Relaxed structures from a DFT study of an O vacancy holding one H in amorphous In-Ga-Zn oxide (In:Ga:Zn = 1:4:1)

They can include metastable forms and reference structures, such as a clean host or a free molecule. Learned potentials proposed many of the starting structures, and made any amorphous part.

A periodic cell (Ga48HIn12O101Zn12, charge +1), relaxed in r2SCAN:
174
Lattice="12.8583 0 0 0 12.8583 0 0 0 12.8583" pbc="T T T"
O 0.744 7.427 0.055
Ga 11.865 8.157 0.135
Ga 6.149 10.172 0.121
O 2.63 10.929 0.058
Ga 9.7 2.43 0.265
Ga 6.503 6.723 0.349
In 1.716 12.83 0.263
Ga 3.432 5.147 0.546
O 7.457 11.479 0.609
O 6.009 1.203 0.7
O 8.157 5.864 0.691
O 11.013 6.457 0.653
Zn 11.658 12.385 0.814
O 11.19 1.56 0.877
O 6.714 8.522 0.886
O 4.148 3.453 0.996
O 1.487 2.11 1.173
Ga 5.044 12.456 1.268
Zn 7.07 4.305 1.463
Ga 9.017 11.379 1.607
O 3.428 0.421 1.744
O 8.608 2.866 1.712
O 5.138 10.602 1.678
O 2.058 8.86 1.786
O 0.498 12.175 1.822
Ga 3.118 2.297 1.995
In 12.54 2.722 1.974
O 5.936 5.974 1.989
O 11.777 8.766 1.998
O 3.029 5.729 2.338
Zn 3.607 9.739 2.345
Zn 7.083 1.532 2.351
Ga 11.311 5.98 2.388
O 10.595 11.935 2.493
O 11.063 4.168 2.581
Ga 0.6 8.2 2.645
O 8.843 9.719 2.567
O 0.21 6.381 2.874
In 6.848 8.804 2.935
O 8.249 12.805 2.978
O 6.467 3.211 3.059
Ga 4.588 6.47 3.08
O 5.649 0.047 3.181
Ga 9.414 3.539 3.211
Ga 10.348 8.865 3.183
O 10.116 7.015 3.408
O 4.663 8.281 3.499
Ga 0.346 12.845 3.462
Ga 10.052 0.444 3.641
O 11.931 1.331 3.579
O 0.957 3.682 3.585
Ga 1.625 5.386 3.565
O 3.666 2.526 3.781
In 3.747 0.068 4.018
O 3.412 10.742 4.129
Ga 6.98 11.989 4.08
Ga 5.185 3.528 4.23
H 4.786 5.22 4.3
O 0.714 8.789 4.335
O 1.813 0.61 4.36
O 9.615 2.127 4.406
O 8.576 4.631 4.374
O 6.373 10.27 4.409
Ga 8.736 6.405 4.495
O 7.241 7.474 4.491
Zn 1.587 10.436 4.719
O 0.004 11.641 4.848
Zn 1.752 2.51 4.885
O 10.636 9.322 5.03
Zn 11.635 2.508 5.145
O 2.315 6.242 5.081
Ga 4.699 9.62 5.07
O 10.016 12.347 5.283
Ga 11.242 10.993 5.431
O 4.544 0.557 5.927
O 11.013 4.11 5.937
O 7.264 12.511 5.851
O 5.384 3.246 6.098
Zn 9.189 3.355 6.067
In 1.119 7.808 6.113
O 9.131 7.048 6.21
O 12.085 6.985 6.327
O 12.715 1.662 6.446
O 4.594 8.231 6.376
Ga 10.612 8.046 6.496
In 3.806 6.244 6.568
O 1.69 9.848 6.567
O 2.362 2.702 6.656
O 4.587 10.767 6.678
Ga 8.911 12.767 6.743
Ga 4.028 2.084 6.783
O 5.85 5.935 6.774
In 7.177 7.549 6.761
Ga 5.671 12.253 6.787
In 0.406 12.648 6.942
Ga 11.735 5.277 7.109
O 11.792 11.207 7.199
Ga 6.372 4.267 7.338
O 8.176 4.38 7.298
O 9.294 1.575 7.373
O 0.577 4.843 7.618
Ga 2.888 10.772 7.558
O 2.281 12.473 7.711
O 2.162 7.218 7.827
O 9.071 11.355 7.939
O 6.618 9.221 7.998
In 0.63 2.771 8.083
O 3.601 4.902 8.153
Ga 4.839 8.773 8.188
O 10.538 8.755 8.192
O 10.623 5.929 8.419
Ga 10.67 10.562 8.487
O 6.332 12.45 8.472
O 4.427 1.949 8.573
Ga 1.903 5.43 8.753
O 7.681 6.651 8.785
O 11.539 3.196 8.928
Ga 8.981 5.207 8.87
O 3.363 9.617 8.923
Ga 10.006 2.206 8.955
O 0.484 0.851 9.139
O 5.949 4.105 9.208
In 7.477 10.759 9.207
Ga 4.024 3.574 9.428
O 4.657 7.393 9.439
Ga 5.284 0.649 9.595
O 1.994 3.569 9.604
Zn 5.928 5.979 9.589
Ga 1.989 8.271 9.579
Ga 2.107 0.032 9.702
O 8.888 3.5 9.713
In 11.388 7.42 9.807
O 0.22 8.803 9.769
O 3.917 12.339 9.774
O 11.066 10.968 10.206
O 1.58 11.187 10.21
O 10.596 0.961 10.271
O 2.025 6.471 10.266
Ga 8.049 7.549 10.425
O 8.357 9.319 10.444
Zn 7.315 3.243 10.716
O 9.313 6.224 10.728
O 7.961 12.096 10.733
Ga 12.424 1.094 10.789
Zn 11.577 3.985 10.765
O 12.258 5.779 10.82
O 6.174 1.51 10.931
Ga 12.816 10.628 10.852
In 3.692 10.784 11.127
O 3.927 3.262 11.252
O 6.53 6.944 11.315
Ga 4.546 7.785 11.295
O 2.811 8.707 11.348
Ga 9.603 12.696 11.344
O 2.249 1.066 11.358
Ga 1.933 2.971 11.447
O 5.367 9.476 11.422
O 0.047 2.718 11.48
Zn 9.823 9.965 11.536
O 10.698 8.307 11.604
Ga 0.952 6.061 11.723
O 12.681 12.512 11.905
Ga 6.97 0.138 12.152
O 10.207 3.933 12.221
O 8.659 1.131 12.334
O 5.305 11.953 12.263
O 6.628 3.828 12.407
Ga 5.242 2.649 12.457
O 1.866 4.648 12.518
Ga 9.638 5.671 12.497
O 12.829 9.831 12.516
O 4.428 6.524 12.674
O 10.047 11.475 12.743
Ga 1.71 9.225 12.846

A periodic cell (Ga48HIn12O101Zn12, charge +1), relaxed in HSE06:
174
Lattice="12.8583 0 0 0 12.8583 0 0 0 12.8583" pbc="T T T"
O 0.742 7.423 0.048
O 2.607 10.946 0.036
Ga 11.867 8.146 0.126
Ga 6.137 10.178 0.144
Ga 9.701 2.436 0.27
In 1.701 12.837 0.267
Ga 6.508 6.741 0.355
Ga 3.435 5.146 0.543
O 7.455 11.475 0.612
O 6.003 1.201 0.695
O 8.151 5.87 0.682
O 11.001 6.46 0.657
Zn 11.647 12.41 0.812
O 11.193 1.584 0.887
O 6.703 8.531 0.918
O 4.133 3.445 0.98
O 1.472 2.111 1.197
Ga 5.029 12.465 1.26
Zn 7.067 4.305 1.451
Ga 9.014 11.374 1.602
O 3.423 0.427 1.739
O 8.616 2.876 1.717
O 5.11 10.621 1.672
O 2.059 8.864 1.771
O 0.485 12.195 1.821
Ga 3.11 2.295 1.994
In 12.539 2.718 2.007
O 5.928 5.971 1.975
O 11.784 8.755 1.994
Zn 7.077 1.537 2.346
O 3.035 5.729 2.335
Ga 11.32 5.984 2.385
Zn 3.613 9.72 2.37
O 10.574 11.954 2.482
O 11.072 4.175 2.582
Ga 0.609 8.196 2.631
O 8.856 9.715 2.568
O 0.22 6.38 2.863
In 6.867 8.803 2.956
O 8.236 12.807 2.99
O 6.474 3.216 3.063
Ga 4.593 6.471 3.07
O 5.635 0.047 3.184
Ga 9.428 3.542 3.21
Ga 10.361 8.864 3.18
O 10.129 7.018 3.411
O 4.675 8.274 3.503
Ga 0.346 12.85 3.466
Ga 10.036 0.443 3.642
O 11.929 1.326 3.592
O 0.968 3.69 3.589
Ga 1.632 5.388 3.562
O 3.671 2.54 3.771
In 3.747 0.055 4.018
O 3.409 10.736 4.141
Ga 6.967 11.998 4.083
Ga 5.187 3.531 4.224
O 1.827 0.617 4.327
H 4.79 5.231 4.304
O 0.745 8.764 4.323
O 9.619 2.129 4.402
O 8.601 4.643 4.371
O 6.365 10.275 4.397
Ga 8.75 6.414 4.498
O 7.26 7.481 4.5
Zn 1.577 10.425 4.732
Zn 1.777 2.509 4.878
O 0.012 11.649 4.853
O 10.663 9.331 5.024
O 2.324 6.232 5.083
Ga 4.7 9.619 5.075
Zn 11.609 2.474 5.183
O 10.012 12.347 5.282
Ga 11.249 11.007 5.429
O 4.545 0.557 5.923
O 7.257 12.5 5.858
O 11.015 4.099 5.961
O 5.381 3.262 6.093
Zn 9.18 3.384 6.063
In 1.126 7.791 6.102
O 9.139 7.071 6.207
O 12.093 6.983 6.331
O 4.574 8.238 6.378
O 12.723 1.651 6.465
Ga 10.629 8.054 6.487
In 3.807 6.252 6.57
O 1.682 9.821 6.57
O 2.366 2.683 6.658
O 4.579 10.767 6.675
Ga 8.908 12.764 6.741
Ga 4.037 2.087 6.777
O 5.847 5.957 6.78
In 7.195 7.542 6.78
Ga 5.662 12.249 6.789
In 0.395 12.653 6.986
Ga 11.736 5.279 7.116
O 11.784 11.224 7.196
Ga 6.36 4.285 7.341
O 8.162 4.388 7.304
O 9.296 1.564 7.379
O 0.57 4.838 7.634
Ga 2.878 10.75 7.55
O 2.265 12.441 7.721
O 2.164 7.209 7.815
O 9.072 11.351 7.936
O 6.616 9.213 7.994
In 0.632 2.773 8.085
O 3.605 4.9 8.141
Ga 4.838 8.764 8.187
O 10.562 8.758 8.179
O 10.626 5.93 8.428
Ga 10.672 10.559 8.48
O 6.309 12.421 8.479
O 4.45 1.948 8.561
Ga 1.913 5.43 8.742
O 7.686 6.649 8.794
O 11.544 3.18 8.936
Ga 8.984 5.206 8.875
O 3.363 9.607 8.916
Ga 10.009 2.202 8.956
O 0.491 0.851 9.139
O 5.94 4.118 9.204
In 7.487 10.759 9.199
Ga 4.025 3.566 9.416
O 4.662 7.401 9.452
Ga 5.278 0.641 9.595
O 2.006 3.565 9.59
Zn 5.934 5.989 9.61
Ga 1.99 8.27 9.575
Ga 2.098 0.018 9.717
O 8.885 3.497 9.701
In 11.402 7.42 9.806
O 0.223 8.79 9.762
O 3.905 12.348 9.8
O 11.077 10.958 10.193
O 1.573 11.177 10.208
O 10.593 0.956 10.275
O 2.02 6.472 10.251
Ga 8.054 7.55 10.429
O 8.358 9.319 10.427
Zn 7.306 3.226 10.703
O 9.306 6.223 10.733
O 7.962 12.092 10.733
Ga 12.424 1.095 10.786
Zn 11.583 3.989 10.77
O 12.261 5.786 10.823
O 6.176 1.496 10.925
Ga 12.815 10.623 10.85
In 3.691 10.788 11.138
O 3.929 3.232 11.235
O 6.537 6.964 11.326
Ga 4.535 7.793 11.303
O 2.804 8.711 11.345
O 2.226 1.063 11.367
Ga 1.937 2.969 11.43
Ga 9.592 12.705 11.35
O 0.054 2.718 11.462
O 5.346 9.478 11.457
Zn 9.833 9.965 11.517
O 10.707 8.304 11.593
Ga 0.96 6.064 11.715
O 12.676 12.517 11.902
Ga 6.967 0.132 12.151
O 10.196 3.934 12.217
O 8.656 1.135 12.341
O 5.309 11.954 12.265
O 6.624 3.816 12.399
Ga 5.239 2.645 12.452
O 1.883 4.652 12.494
Ga 9.633 5.67 12.497
O 12.827 9.82 12.505
O 4.427 6.521 12.664
O 10.039 11.477 12.734
Ga 1.706 9.234 12.839

A periodic cell (Ga48HIn12O101Zn12, net moment 1 μB), relaxed in r2SCAN:
174
Lattice="12.8583 0 0 0 12.8583 0 0 0 12.8583" pbc="T T T"
O 2.619 10.909 0.037
O 0.719 7.419 0.05
Ga 11.841 8.145 0.123
Ga 6.147 10.148 0.096
In 1.722 12.822 0.243
Ga 9.652 2.42 0.265
Ga 6.455 6.708 0.376
Ga 3.422 5.15 0.616
O 7.45 11.459 0.584
O 5.969 1.166 0.661
O 8.111 5.837 0.718
O 10.968 6.455 0.653
O 11.155 1.549 0.848
Zn 11.643 12.38 0.813
O 6.723 8.506 0.879
O 4.122 3.43 0.952
O 1.468 2.132 1.188
Ga 5.011 12.414 1.25
Zn 6.989 4.286 1.491
O 5.136 10.564 1.649
Ga 8.993 11.386 1.615
O 3.389 0.369 1.665
O 8.58 2.854 1.726
O 2.037 8.851 1.764
O 0.492 12.214 1.813
In 12.508 2.699 1.921
Ga 3.139 2.261 1.973
O 5.875 5.961 2.014
O 11.757 8.718 2.004
Zn 7.034 1.486 2.292
Zn 3.59 9.729 2.329
O 3.003 5.664 2.419
Ga 11.286 5.979 2.378
O 10.564 11.98 2.486
O 11.038 4.166 2.601
Ga 0.602 8.139 2.615
O 8.831 9.716 2.564
O 0.195 6.322 2.834
In 6.794 8.828 2.928
O 6.248 3.121 2.974
O 8.213 12.797 2.974
O 5.597 0.001 3.147
Ga 9.412 3.531 3.212
Ga 4.58 6.433 3.199
Ga 10.321 8.843 3.181
O 10.079 6.982 3.415
O 4.636 8.312 3.468
Ga 0.278 12.834 3.458
O 11.895 1.358 3.586
Ga 1.568 5.325 3.621
Ga 10.022 0.474 3.663
O 3.464 2.261 3.747
O 0.752 3.657 3.759
In 3.687 0.122 4.024
O 3.376 10.761 4.092
Ga 6.932 11.995 4.078
O 8.299 4.656 4.186
O 0.74 8.708 4.306
O 9.521 2.143 4.413
O 6.342 10.275 4.419
Ga 8.674 6.418 4.487
O 7.227 7.532 4.525
O 1.666 0.409 4.628
H 4.769 5.643 4.576
Zn 1.548 10.396 4.642
Ga 6.742 3.315 4.669
O 12.735 11.51 4.7
Zn 1.862 2.456 4.845
Zn 11.964 2.792 5.001
O 10.583 9.296 5.031
Ga 4.648 9.614 5.04
O 2.195 6.16 5.151
O 9.944 12.339 5.274
Ga 11.159 10.978 5.441
O 4.567 0.592 5.92
O 10.961 4.151 5.886
O 7.23 12.503 5.857
In 1.133 7.792 6.122
Zn 9.322 3.108 6.233
O 5.543 3.35 6.177
O 9.141 6.998 6.202
O 12.083 6.972 6.306
O 4.502 8.203 6.338
In 3.91 6.124 6.383
O 12.617 1.72 6.46
Ga 10.614 8.025 6.487
O 1.647 9.861 6.514
O 2.394 2.67 6.646
O 4.533 10.763 6.647
In 0.504 12.699 6.606
Ga 4.118 2.183 6.701
In 7.229 7.592 6.806
Ga 5.626 12.239 6.786
Ga 8.871 12.724 6.758
O 5.925 5.988 6.948
Ga 11.722 5.278 7.101
O 11.806 11.307 7.151
O 8.296 4.371 7.309
O 9.28 1.5 7.473
Ga 6.49 4.305 7.475
Ga 2.833 10.766 7.533
O 0.557 4.823 7.608
O 2.206 12.453 7.707
O 2.133 7.24 7.851
O 9.066 11.303 7.926
O 6.555 9.22 7.991
In 0.63 2.755 8.084
O 3.615 4.909 8.08
Ga 4.767 8.722 8.142
O 10.575 8.785 8.16
O 10.648 5.96 8.435
Ga 10.729 10.601 8.447
O 4.479 1.99 8.515
O 6.305 12.416 8.469
Ga 1.923 5.458 8.687
O 7.733 6.666 8.816
O 11.511 3.225 8.936
Ga 9.03 5.211 8.921
O 3.333 9.624 8.902
Ga 10.014 2.189 9.034
O 0.48 0.917 9.191
In 7.461 10.734 9.203
O 5.967 4.14 9.285
Ga 4.014 3.585 9.386
O 4.62 7.401 9.454
Ga 5.261 0.664 9.558
O 2.006 3.594 9.582
Zn 5.924 6.035 9.562
Ga 1.976 8.255 9.566
Ga 2.064 0.038 9.668
O 8.876 3.491 9.746
In 11.417 7.444 9.801
O 0.217 8.821 9.778
O 3.881 12.372 9.755
O 11.065 10.97 10.19
O 1.572 11.199 10.23
O 10.61 0.976 10.345
O 2.015 6.449 10.251
Ga 8.049 7.533 10.478
O 8.328 9.309 10.463
Zn 7.29 3.252 10.734
O 7.97 12.09 10.712
Ga 12.454 1.123 10.835
Zn 11.579 4.003 10.781
O 12.243 5.797 10.846
O 9.3 6.192 10.764
O 6.167 1.495 10.905
Ga 12.807 10.644 10.859
In 3.675 10.784 11.093
O 3.929 3.241 11.206
O 6.513 6.933 11.336
Ga 4.517 7.775 11.306
O 2.787 8.695 11.335
O 2.224 1.08 11.36
Ga 1.951 2.991 11.433
O 5.343 9.459 11.411
Ga 9.594 12.691 11.366
O 0.053 2.761 11.518
Zn 9.815 9.972 11.512
O 10.678 8.307 11.588
Ga 0.962 6.052 11.717
O 12.674 12.51 11.92
Ga 6.94 0.116 12.12
O 10.2 3.921 12.247
O 5.295 11.92 12.231
O 8.622 1.112 12.345
Ga 5.215 2.631 12.433
O 6.613 3.797 12.433
O 1.883 4.658 12.526
Ga 9.591 5.641 12.527
O 12.803 9.827 12.518
O 4.403 6.527 12.7
O 10.042 11.461 12.745
Ga 1.691 9.221 12.829

A periodic cell (Ga48HIn12O101Zn12, net moment 1 μB), relaxed in HSE06:
174
Lattice="12.8583 0 0 0 12.8583 0 0 0 12.8583" pbc="T T T"
O 0.716 7.413 0.046
O 2.597 10.921 0.014
Ga 11.842 8.133 0.113
Ga 6.132 10.153 0.118
In 1.709 12.824 0.24
Ga 9.648 2.427 0.267
Ga 6.453 6.723 0.386
Ga 3.423 5.148 0.617
O 7.448 11.455 0.585
O 5.96 1.163 0.658
O 8.099 5.843 0.715
O 10.952 6.459 0.659
Zn 11.631 12.404 0.806
O 11.153 1.571 0.852
O 4.105 3.422 0.944
O 6.708 8.515 0.913
O 1.448 2.143 1.211
Ga 4.992 12.423 1.242
Zn 6.981 4.287 1.488
O 5.107 10.583 1.641
Ga 8.989 11.38 1.61
O 3.374 0.374 1.651
O 8.585 2.864 1.727
O 2.038 8.853 1.749
O 0.481 12.237 1.806
In 12.5 2.691 1.947
Ga 3.125 2.256 1.969
O 5.858 5.958 2.006
O 11.765 8.705 1.999
Zn 7.027 1.487 2.287
O 3.001 5.66 2.421
Ga 11.293 5.981 2.375
Zn 3.593 9.714 2.351
O 10.543 12.001 2.473
O 11.044 4.169 2.601
Ga 0.611 8.131 2.601
O 8.844 9.712 2.563
O 0.202 6.317 2.826
In 6.81 8.823 2.95
O 6.266 3.121 2.99
O 8.199 12.797 2.984
O 5.581 12.857 3.149
Ga 9.417 3.536 3.209
Ga 4.576 6.432 3.197
Ga 10.332 8.838 3.175
O 10.092 6.983 3.419
O 4.648 8.308 3.475
Ga 0.282 12.833 3.458
O 11.902 1.352 3.591
Ga 1.569 5.322 3.626
Ga 10.008 0.475 3.662
O 3.454 2.244 3.739
O 0.755 3.659 3.78
In 3.688 0.123 4.03
O 3.375 10.757 4.103
Ga 6.918 12.003 4.08
O 8.322 4.668 4.183
O 0.773 8.682 4.293
O 9.542 2.148 4.402
O 6.336 10.279 4.406
Ga 8.689 6.424 4.492
O 7.248 7.539 4.533
O 1.672 0.39 4.625
H 4.766 5.646 4.581
Zn 1.544 10.382 4.649
Ga 6.755 3.321 4.682
O 12.737 11.509 4.694
Zn 1.869 2.446 4.856
Zn 11.956 2.79 5.013
O 10.607 9.3 5.021
Ga 4.65 9.614 5.043
O 2.203 6.149 5.155
O 9.939 12.336 5.269
Ga 11.162 10.987 5.434
O 4.572 0.592 5.923
O 10.96 4.145 5.912
O 7.226 12.492 5.864
In 1.139 7.776 6.114
Zn 9.307 3.117 6.24
O 5.541 3.363 6.184
O 9.149 7.022 6.202
O 12.091 6.97 6.315
O 4.487 8.21 6.343
In 3.915 6.134 6.383
O 12.654 1.721 6.455
Ga 10.63 8.033 6.479
O 1.64 9.837 6.513
O 4.528 10.764 6.644
In 0.511 12.701 6.599
Ga 4.133 2.185 6.704
O 2.408 2.658 6.656
In 7.247 7.584 6.825
Ga 5.621 12.235 6.789
Ga 8.872 12.727 6.753
O 5.927 6.007 6.942
Ga 11.722 5.28 7.114
O 11.806 11.327 7.138
O 8.286 4.384 7.323
O 9.283 1.497 7.475
Ga 6.481 4.325 7.477
Ga 2.827 10.744 7.525
O 0.552 4.818 7.625
O 2.188 12.423 7.709
O 2.133 7.234 7.842
O 9.074 11.309 7.923
O 6.559 9.214 7.986
In 0.634 2.756 8.087
O 3.622 4.912 8.071
Ga 4.772 8.714 8.143
O 10.6 8.795 8.145
O 10.651 5.964 8.449
Ga 10.741 10.606 8.434
O 4.502 1.989 8.513
O 6.286 12.39 8.477
Ga 1.934 5.457 8.676
O 7.732 6.666 8.828
O 11.514 3.213 8.941
Ga 9.03 5.213 8.931
O 3.335 9.615 8.894
Ga 10.015 2.188 9.036
O 0.49 0.925 9.19
In 7.478 10.737 9.192
O 5.959 4.153 9.283
Ga 4.016 3.579 9.378
O 4.628 7.409 9.467
Ga 5.256 0.655 9.561
O 2.02 3.592 9.571
Zn 5.932 6.043 9.595
Ga 1.979 8.252 9.558
Ga 2.054 0.027 9.673
O 8.873 3.487 9.74
In 11.434 7.447 9.799
O 0.223 8.809 9.768
O 3.869 12.379 9.774
O 2.011 6.45 10.236
O 11.08 10.96 10.173
O 1.568 11.191 10.226
O 10.607 0.973 10.345
O 8.329 9.31 10.446
Ga 8.052 7.537 10.483
Zn 7.277 3.235 10.722
O 7.971 12.086 10.711
Ga 12.455 1.125 10.827
Zn 11.583 4.01 10.787
O 12.248 5.806 10.848
O 9.286 6.19 10.773
O 6.168 1.481 10.901
Ga 12.808 10.642 10.857
In 3.672 10.788 11.099
O 3.931 3.213 11.194
Ga 4.503 7.783 11.315
O 2.778 8.697 11.331
O 2.203 1.077 11.366
Ga 1.954 2.989 11.417
O 6.519 6.956 11.35
O 5.319 9.462 11.444
Ga 9.582 12.703 11.371
O 0.06 2.762 11.498
Zn 9.828 9.974 11.488
O 10.686 8.303 11.576
Ga 0.971 6.055 11.708
O 12.67 12.515 11.912
Ga 6.935 0.109 12.12
O 10.187 3.925 12.244
O 5.296 11.921 12.232
O 8.617 1.116 12.35
Ga 5.21 2.629 12.434
O 6.607 3.786 12.428
O 1.899 4.663 12.504
Ga 9.58 5.64 12.531
O 12.801 9.814 12.504
O 4.401 6.523 12.693
O 10.034 11.465 12.733
Ga 1.687 9.227 12.822

A periodic cell (Ga48HIn12O101Zn12, charge -1), relaxed in r2SCAN:
174
Lattice="12.8583 0 0 0 12.8583 0 0 0 12.8583" pbc="T T T"
O 0.703 7.417 0.081
Ga 6.152 10.164 0.085
O 2.635 10.899 0.062
Ga 11.836 8.173 0.167
In 1.698 12.782 0.234
Ga 9.625 2.431 0.261
Ga 6.492 6.745 0.397
Ga 3.407 5.16 0.633
O 7.461 11.472 0.606
O 6.002 1.191 0.695
O 10.953 6.469 0.667
O 8.123 5.851 0.758
Zn 11.631 12.388 0.823
O 11.13 1.562 0.869
O 6.768 8.546 0.884
O 4.114 3.423 0.99
O 1.452 2.074 1.209
Ga 5.057 12.45 1.226
Zn 6.957 4.305 1.528
O 5.155 10.626 1.64
Ga 9.013 11.403 1.625
O 3.402 0.344 1.668
O 8.54 2.865 1.719
O 2.046 8.85 1.771
O 0.488 12.178 1.824
Ga 3.126 2.209 1.941
In 12.496 2.694 1.928
O 5.795 5.947 1.938
O 11.794 8.742 2.042
Zn 3.581 9.801 2.276
Zn 7.02 1.543 2.39
O 3.003 5.68 2.443
Ga 11.265 5.957 2.383
O 10.583 11.993 2.507
O 11.039 4.14 2.596
Ga 0.627 8.102 2.617
O 8.878 9.742 2.584
O 0.188 6.288 2.819
In 6.848 8.899 2.915
O 8.23 12.816 2.995
O 6.337 3.191 3.1
Ga 4.573 6.586 3.139
O 5.623 0.04 3.175
Ga 9.359 3.537 3.211
Ga 10.361 8.86 3.218
O 4.678 8.465 3.348
O 10.133 7.013 3.441
Ga 0.296 12.819 3.464
O 11.924 1.343 3.609
Ga 1.555 5.3 3.611
Ga 10.036 0.48 3.682
O 3.608 2.235 3.733
O 0.832 3.586 3.725
In 3.704 0.001 4.004
O 3.373 10.724 4.113
Ga 6.959 12.03 4.107
O 0.825 8.632 4.319
O 9.552 2.135 4.396
Ga 5.073 3.424 4.352
O 8.569 4.657 4.364
O 7.24 7.489 4.396
O 6.38 10.311 4.437
O 1.73 0.439 4.542
Ga 8.725 6.422 4.504
H 4.849 6.278 4.606
Zn 1.547 10.351 4.674
O 12.771 11.54 4.776
Zn 1.873 2.399 4.923
Zn 12.002 2.802 4.971
Ga 4.7 9.567 5.026
O 10.618 9.307 5.069
O 2.127 6.015 5.212
O 9.96 12.346 5.298
Ga 11.17 10.986 5.483
O 11.097 4.137 5.93
O 7.228 12.503 5.897
O 4.444 0.383 5.962
In 3.87 5.07 6.012
Zn 9.355 3.232 6.077
In 1.181 7.714 6.146
O 9.023 7.104 6.227
O 5.794 2.751 6.259
O 12.056 7 6.332
O 4.796 8.153 6.294
O 0.065 1.802 6.379
Ga 10.556 8.018 6.547
O 1.639 9.836 6.534
O 2.638 2.885 6.6
In 6.96 7.513 6.623
O 4.526 10.677 6.692
In 0.474 12.694 6.693
Ga 4.18 1.958 6.828
O 5.875 5.675 6.832
Ga 5.642 12.141 6.814
Ga 8.875 12.76 6.778
Ga 11.756 5.313 7.144
O 11.784 11.34 7.208
Ga 6.599 4.011 7.325
O 8.372 4.312 7.297
O 9.319 1.544 7.424
Ga 2.814 10.759 7.547
O 0.596 4.858 7.663
O 2.211 12.459 7.723
O 9.053 11.335 7.947
O 1.952 7.323 7.989
O 6.578 9.2 8.01
In 0.63 2.81 8.145
Ga 4.757 8.771 8.084
O 3.667 4.979 8.191
O 10.571 8.809 8.208
O 10.608 5.978 8.433
Ga 10.689 10.62 8.495
O 6.277 12.382 8.507
O 4.293 1.843 8.653
Ga 1.959 5.553 8.723
O 7.577 6.574 8.757
O 11.511 3.235 8.941
Ga 8.963 5.232 8.886
Zn 5.583 5.922 8.908
O 3.313 9.63 8.91
Ga 9.979 2.234 9.007
O 0.472 0.916 9.167
O 5.958 3.99 9.163
In 7.455 10.684 9.211
Ga 4 3.53 9.415
O 4.632 7.45 9.414
Ga 5.246 0.59 9.648
O 2.009 3.589 9.61
Ga 1.913 8.291 9.634
Ga 2.055 0.026 9.697
O 8.867 3.525 9.767
O 3.852 12.31 9.8
In 11.324 7.445 9.857
O 0.142 8.84 9.885
O 10.988 10.998 10.249
O 10.596 0.989 10.302
O 2.032 6.453 10.336
O 1.509 11.204 10.253
Ga 7.835 7.455 10.391
O 8.263 9.222 10.466
Zn 7.212 3.34 10.68
O 9.237 6.248 10.742
O 8 12.036 10.726
Ga 12.426 1.128 10.814
Zn 11.545 4.011 10.795
O 6.182 1.486 10.927
O 12.221 5.804 10.864
Ga 12.752 10.606 10.886
In 3.668 10.727 11.102
O 3.928 3.237 11.248
Ga 4.572 7.7 11.273
O 2.778 8.71 11.339
Ga 9.649 12.636 11.329
O 2.205 1.075 11.371
O 6.413 6.907 11.404
O 5.332 9.441 11.434
O 0.034 2.759 11.507
Ga 1.937 2.99 11.454
Zn 9.68 9.922 11.562
O 10.665 8.331 11.652
Ga 0.941 6.038 11.755
O 12.636 12.536 11.929
Ga 6.998 0.123 12.129
O 5.334 11.943 12.207
O 8.678 1.066 12.34
O 10.176 3.947 12.259
O 6.625 3.8 12.445
Ga 5.235 2.636 12.456
Ga 9.568 5.684 12.51
O 1.84 4.624 12.578
O 12.811 9.85 12.573
O 4.262 6.58 12.727
Ga 1.693 9.201 12.837
O 10.042 11.425 12.768
